Relaxed structures: Fdd2 Au2O3(100) on P63/mmc MoSe2(0001)

3 cells of Au2O3(100) on 8 of MoSe2(0001), with [013] along [5-4-10]; the film is strained by +2.9% and −0.6% in the plane and −0.8% along its normal. The learned potential PET-MAD placed the film on the substrate, for up to three pairs of terminations. DFT then relaxed up to 6 Å on each side of the interface, with the rest of the substrate held and the rest of the film rigid, and the same atoms of each slab alone.

The interface (54 Au, 32 Mo, 81 O and 64 Se atoms), relaxed in r2SCAN+rVV10:
231
Lattice="-1.655 8.5995 0 -8.2749 -2.8665 0 0 0 61.44" pbc="T T F"
Se -6.615 -1.911 6.918
Se -8.27 0.955 6.918
Se -4.96 0.955 6.918
Se -1.65 0.955 6.918
Se -6.615 3.822 6.918
Se -3.305 3.822 6.918
Se -4.96 6.688 6.918
Se -1.65 6.688 6.918
Mo -8.272 -0.956 8.572
Mo -4.962 -0.956 8.572
Mo -6.617 1.91 8.572
Mo -3.307 1.91 8.572
Mo -8.272 4.777 8.572
Mo -4.962 4.777 8.572
Mo -1.652 4.777 8.572
Mo -3.307 7.643 8.572
Se -6.617 -1.912 10.222
Se -8.273 0.954 10.222
Se -4.963 0.954 10.222
Se -1.653 0.954 10.222
Se -6.617 3.821 10.222
Se -3.308 3.821 10.222
Se -4.963 6.687 10.222
Se -1.653 6.687 10.222
Se -8.275 -0.956 13.506
Se -4.965 -0.956 13.506
Se -6.62 1.911 13.506
Se -3.31 1.911 13.506
Se -8.275 4.777 13.506
Se -4.965 4.777 13.506
Se -1.655 4.778 13.506
Se -3.31 7.644 13.506
Mo -6.62 -1.911 15.166
Mo -8.275 0.956 15.166
Mo -4.965 0.956 15.166
Mo -1.655 0.956 15.166
Mo -6.62 3.822 15.166
Mo -3.31 3.822 15.166
Mo -4.965 6.689 15.166
Mo -1.655 6.689 15.166
Se -8.275 -0.956 16.825
Se -4.965 -0.956 16.825
Se -6.62 1.911 16.825
Se -3.31 1.911 16.825
Se -8.275 4.777 16.825
Se -4.965 4.777 16.825
Se -1.655 4.778 16.825
Se -3.31 7.644 16.825
Se -6.62 -1.911 20.069
Se -8.275 0.956 20.069
Se -4.965 0.956 20.069
Se -1.655 0.956 20.069
Se -6.62 3.822 20.069
Se -3.31 3.822 20.069
Se -4.965 6.689 20.069
Se -1.655 6.689 20.069
Mo -8.275 -0.956 21.729
Mo -4.965 -0.956 21.729
Mo -6.62 1.911 21.729
Mo -3.31 1.911 21.729
Mo -8.275 4.777 21.729
Mo -4.965 4.777 21.729
Mo -1.655 4.778 21.729
Mo -3.31 7.644 21.729
Se -6.62 -1.911 23.388
Se -8.275 0.956 23.388
Se -4.965 0.956 23.388
Se -1.655 0.956 23.388
Se -6.62 3.822 23.388
Se -3.31 3.822 23.388
Se -4.965 6.689 23.388
Se -1.655 6.689 23.388
Se -8.304 -0.98 26.658
Se -5 -0.989 26.66
Se -6.643 1.883 26.672
Se -3.33 1.896 26.667
Se -8.3 4.749 26.663
Se -4.996 4.743 26.663
Se -1.681 4.742 26.666
Se -3.346 7.618 26.694
Mo -6.663 -1.935 28.322
Mo -8.303 0.916 28.326
Mo -4.977 0.923 28.315
Mo -1.675 0.964 28.334
Mo -6.644 3.802 28.328
Mo -3.345 3.805 28.334
Mo -5.027 6.633 28.328
Mo -1.663 6.644 28.319
Se -3.356 7.614 29.916
Se -8.293 -0.971 30.008
Se -5.011 -0.989 29.968
Se -6.637 1.878 29.965
Se -3.333 1.901 29.985
Se -5.004 4.736 30.011
Se -1.67 4.741 29.986
Se -8.303 4.751 29.985
Au -2.708 7.218 32.281
O -3.44 5.348 32.581
O -0.4 0.471 32.806
O -8.6 0.692 32.837
Au -7.85 2.551 32.764
Au -4.491 0.562 32.86
O -5.256 -1.286 32.967
O -3.722 2.401 33.026
O -7.027 4.353 33.043
O -6.167 1.583 33.324
O -2.834 -0.406 33.35
O -9.485 3.57 33.431
Au -7.354 0.244 34.349
Au -2.399 5.046 34.304
Au -1.554 0.788 34.401
Au -5.621 6.888 34.424
Au -4.923 2.806 34.518
Au -8.222 4.753 34.556
O -8.519 -0.944 35.433
O -3.55 3.883 35.47
O -6.851 5.813 35.555
O -1.049 5.003 35.745
O -5.954 0.221 35.753
O -4.207 6.877 35.812
O -2.918 1.099 35.946
O -6.34 3.055 35.994
O -9.65 4.971 36.006
Au -2.551 2.807 36.947
Au -7.558 -1.952 36.981
Au -5.897 4.728 36.996
Au -3.36 -0.529 37.143
Au -6.712 1.385 37.14
Au -1.76 6.165 37.145
O -7.114 -0.327 38.138
O -2.149 4.451 38.138
O -5.459 6.362 38.138
O -1.799 1.682 38.359
O -5.109 3.592 38.359
O -8.419 5.504 38.359
O -4.376 0.602 38.579
O -7.686 2.513 38.579
O -2.721 7.291 38.579
Au -5.654 -0.616 39.577
Au -8.964 1.295 39.577
Au -3.999 6.073 39.577
Au -3.173 1.775 39.755
Au -6.483 3.686 39.755
Au -9.793 5.597 39.755
O -6.857 -1.788 40.753
O -1.892 2.989 40.753
O -5.202 4.9 40.753
O -4.281 -0.709 40.974
O -7.591 1.202 40.974
O -2.626 5.98 40.974
O -1.318 0.15 41.194
O -4.628 2.061 41.194
O -7.938 3.972 41.194
Au -0.91 1.867 42.19
Au -4.221 3.778 42.19
Au -7.53 5.689 42.19
Au -5.049 0.435 42.37
Au -8.359 2.346 42.37
Au -3.394 7.123 42.37
O -5.459 -1.282 43.366
O -8.769 0.629 43.366
O -3.804 5.406 43.366
O -0.144 0.726 43.587
O -3.454 2.637 43.587
O -6.764 4.548 43.587
O -2.721 -0.353 43.807
O -6.031 1.558 43.807
O -9.341 3.468 43.807
Au -7.309 0.34 44.805
Au -2.344 5.117 44.805
Au -5.654 7.028 44.805
Au -1.518 0.819 44.983
Au -4.828 2.73 44.983
Au -8.138 4.641 44.983
O -8.512 -0.833 45.981
O -3.547 3.945 45.981
O -6.857 5.856 45.981
O -5.936 0.247 46.202
O -0.971 5.024 46.202
O -4.281 6.935 46.202
O -2.973 1.106 46.422
O -6.283 3.017 46.422
O -9.593 4.928 46.422
Au -7.53 -1.955 47.418
Au -2.566 2.823 47.418
Au -5.875 4.734 47.418
Au -3.394 -0.521 47.598
Au -6.704 1.39 47.598
Au -1.739 6.168 47.598
O -7.114 -0.327 48.594
O -2.149 4.451 48.594
O -5.459 6.362 48.594
O -1.799 1.682 48.815
O -5.109 3.592 48.815
O -8.419 5.504 48.815
O -4.376 0.602 49.035
O -7.686 2.513 49.035
O -2.721 7.291 49.035
Au -5.642 -0.611 50.045
Au -8.952 1.3 50.045
Au -3.987 6.078 50.045
Au -3.183 1.806 50.189
Au -6.493 3.717 50.189
Au -9.803 5.628 50.189
O -6.904 -1.759 51.187
O -1.94 3.018 51.187
O -5.25 4.929 51.187
O -4.231 -0.678 51.416
O -7.541 1.233 51.416
O -2.576 6.01 51.416
O -1.293 0.209 51.668
O -4.603 2.119 51.668
O -7.913 4.031 51.668
Au -1.023 1.913 52.68
Au -4.333 3.824 52.68
Au -7.643 5.735 52.68
Au -4.975 0.531 52.815
Au -8.285 2.442 52.815
Au -3.32 7.22 52.815
O -5.549 -1.161 53.9
O -8.859 0.75 53.9
O -3.894 5.527 53.9
O -8.344 -1.817 54.159
O -3.379 2.96 54.159
O -6.689 4.871 54.159
O -2.719 -0.493 54.265
O -6.029 1.418 54.265
O -9.339 3.329 54.265
Au -7.197 -0.199 54.469
Au -2.232 4.579 54.469
Au -5.542 6.49 54.469

The strained slab of Fdd2 Au2O3(100) alone (54 Au and 81 O atoms), relaxed in r2SCAN+rVV10:
135
Lattice="-1.655 8.5995 0 -8.2749 -2.8665 0 0 0 35.84" pbc="T T F"
Au -4.52 0.548 7.09
Au -7.83 2.459 7.09
Au -2.865 7.236 7.09
O -5.29 -1.29 7.204
O -8.6 0.621 7.204
O -3.635 5.399 7.203
O -0.404 0.446 7.351
O -3.714 2.357 7.351
O -7.024 4.268 7.351
O -2.856 -0.385 7.628
O -6.166 1.526 7.628
O -9.476 3.437 7.628
Au -7.352 0.195 8.701
Au -2.387 4.972 8.701
Au -5.697 6.883 8.701
Au -1.613 0.862 8.838
Au -4.923 2.773 8.838
Au -8.233 4.685 8.838
O -8.547 -0.908 9.853
O -3.582 3.869 9.853
O -6.892 5.78 9.853
O -5.935 0.204 10.092
O -0.97 4.982 10.092
O -4.28 6.892 10.092
O -3.028 1.123 10.317
O -6.338 3.034 10.317
O -9.648 4.945 10.317
Au -7.562 -1.978 11.317
Au -2.598 2.8 11.317
Au -5.907 4.711 11.318
Au -3.402 -0.545 11.471
Au -6.712 1.366 11.471
Au -1.747 6.144 11.471
O -7.119 -0.347 12.471
O -2.154 4.431 12.471
O -5.464 6.342 12.471
O -1.805 1.662 12.692
O -5.114 3.573 12.692
O -8.425 5.484 12.692
O -4.381 0.582 12.911
O -7.691 2.493 12.911
O -2.726 7.271 12.911
Au -5.66 -0.635 13.909
Au -8.97 1.276 13.909
Au -4.005 6.053 13.909
Au -3.178 1.755 14.088
Au -6.488 3.666 14.088
Au -9.798 5.577 14.088
O -6.862 -1.808 15.086
O -1.897 2.97 15.086
O -5.207 4.881 15.086
O -4.287 -0.728 15.306
O -7.597 1.183 15.306
O -2.632 5.96 15.306
O -1.323 0.131 15.527
O -4.633 2.042 15.527
O -7.943 3.953 15.527
Au -0.916 1.847 16.523
Au -4.226 3.758 16.523
Au -7.536 5.669 16.523
Au -5.054 0.415 16.703
Au -8.364 2.326 16.703
Au -3.399 7.104 16.703
O -5.464 -1.302 17.699
O -8.774 0.609 17.699
O -3.809 5.386 17.699
O -0.15 0.706 17.92
O -3.459 2.617 17.92
O -6.769 4.528 17.92
O -2.726 -0.373 18.139
O -6.036 1.538 18.139
O -9.346 3.449 18.139
Au -7.315 0.32 19.137
Au -2.35 5.098 19.137
Au -5.66 7.009 19.137
Au -1.523 0.799 19.316
Au -4.833 2.711 19.316
Au -8.143 4.622 19.316
O -8.517 -0.853 20.314
O -3.553 3.925 20.314
O -6.862 5.836 20.314
O -5.942 0.227 20.534
O -0.977 5.005 20.534
O -4.287 6.916 20.534
O -2.978 1.086 20.755
O -6.288 2.997 20.755
O -9.598 4.908 20.755
Au -7.536 -1.975 21.751
Au -2.571 2.803 21.751
Au -5.881 4.714 21.751
Au -3.399 -0.54 21.931
Au -6.709 1.371 21.931
Au -1.744 6.148 21.931
O -7.119 -0.347 22.927
O -2.154 4.431 22.927
O -5.464 6.342 22.927
O -1.805 1.662 23.148
O -5.114 3.573 23.148
O -8.425 5.484 23.148
O -4.381 0.582 23.367
O -7.691 2.493 23.367
O -2.726 7.271 23.367
Au -5.647 -0.63 24.378
Au -8.957 1.281 24.378
Au -3.992 6.058 24.378
Au -3.188 1.786 24.521
Au -6.498 3.697 24.521
Au -9.808 5.608 24.521
O -6.91 -1.779 25.52
O -1.945 2.998 25.52
O -5.255 4.909 25.52
O -4.236 -0.698 25.748
O -7.546 1.213 25.748
O -2.581 5.99 25.748
O -1.299 0.189 26
O -4.609 2.1 26
O -7.919 4.011 26
Au -1.029 1.893 27.013
Au -4.339 3.804 27.013
Au -7.649 5.715 27.013
Au -4.98 0.511 27.148
Au -8.29 2.422 27.148
Au -3.325 7.2 27.148
O -5.555 -1.181 28.233
O -8.865 0.73 28.233
O -3.9 5.507 28.233
O -8.35 -1.837 28.492
O -3.385 2.94 28.492
O -6.695 4.851 28.492
O -2.724 -0.513 28.597
O -6.034 1.398 28.597
O -9.344 3.309 28.597
Au -7.202 -0.219 28.802
Au -2.237 4.559 28.802
Au -5.547 6.47 28.802
